Relaxed structures from a DFT study of the gas-phase reaction CoCp(CO)2 + SiCl(OSiH3)3 → CoCl(CO)2 + Si(OSiH3)3(cyclo[CHCHCHCHCH]); second reactant: a molecular model of a chloride, surface modeled: silica

They can include metastable forms and fragments. Learned potentials proposed many of the starting structures.

A free molecule (5 C, 14 H, 3 O and 4 Si atoms, singlet), relaxed in ωB97X-D3(BJ):
26
pbc="F F F"
Si 0.025 -1 -2.138
H 1.463 -1.289 -2.346
H -0.322 0.304 -2.76
H -0.789 -2.07 -2.767
O -0.328 -0.979 -0.535
Si -0.598 0.069 0.679
O -1.877 1.012 0.332
Si -2.901 1.322 -0.91
H -4.209 1.739 -0.351
H -3.078 0.105 -1.745
H -2.35 2.414 -1.753
O -0.925 -0.797 2.014
Si -0.84 -2.397 2.386
H -1.793 -3.176 1.556
H -1.19 -2.543 3.819
H 0.538 -2.903 2.157
C 0.886 1.168 0.982
H 0.619 1.833 1.818
C 2.055 0.265 1.197
H 2.186 -0.368 2.076
C 2.859 0.318 0.105
H 3.764 -0.272 -0.057
C 2.316 1.291 -0.841
H 2.759 1.534 -1.809
C 1.183 1.832 -0.323
H 0.547 2.588 -0.786

The products' complex (7 C, 1 Cl, 1 Co, 14 H, 5 O and 4 Si atoms, singlet), relaxed in ωB97X-D3(BJ):
32
pbc="F F F"
Co 1.684 1.642 -0.277
C 0.249 1.601 1.182
H 0.403 1.185 2.179
C -0.791 1.088 0.196
H -1.782 1.515 0.452
C -0.219 1.832 -1.004
H -0.502 1.629 -2.038
C 0.305 3.08 -0.564
H 0.519 3.958 -1.174
C 0.603 2.933 0.826
H 1.085 3.679 1.459
C 3.162 1.661 0.81
O 4.031 1.606 1.534
C 2.593 1.948 -1.841
O 3.089 2.08 -2.851
Si -3.695 -2.012 1.09
H -5.113 -1.721 0.758
H -3.546 -2.062 2.568
H -3.318 -3.332 0.522
O -2.77 -0.814 0.458
Si -1.172 -0.749 0.086
Cl 1.878 -0.6 -0.566
O -1.056 -1.337 -1.414
Si -0.144 -1.768 -2.706
H 0.855 -2.807 -2.371
H 0.5 -0.583 -3.327
H -1.096 -2.334 -3.7
O -0.46 -1.647 1.232
Si 0.892 -2.263 1.925
H 1.765 -1.184 2.453
H 1.636 -3.161 1.016
H 0.413 -3.062 3.086
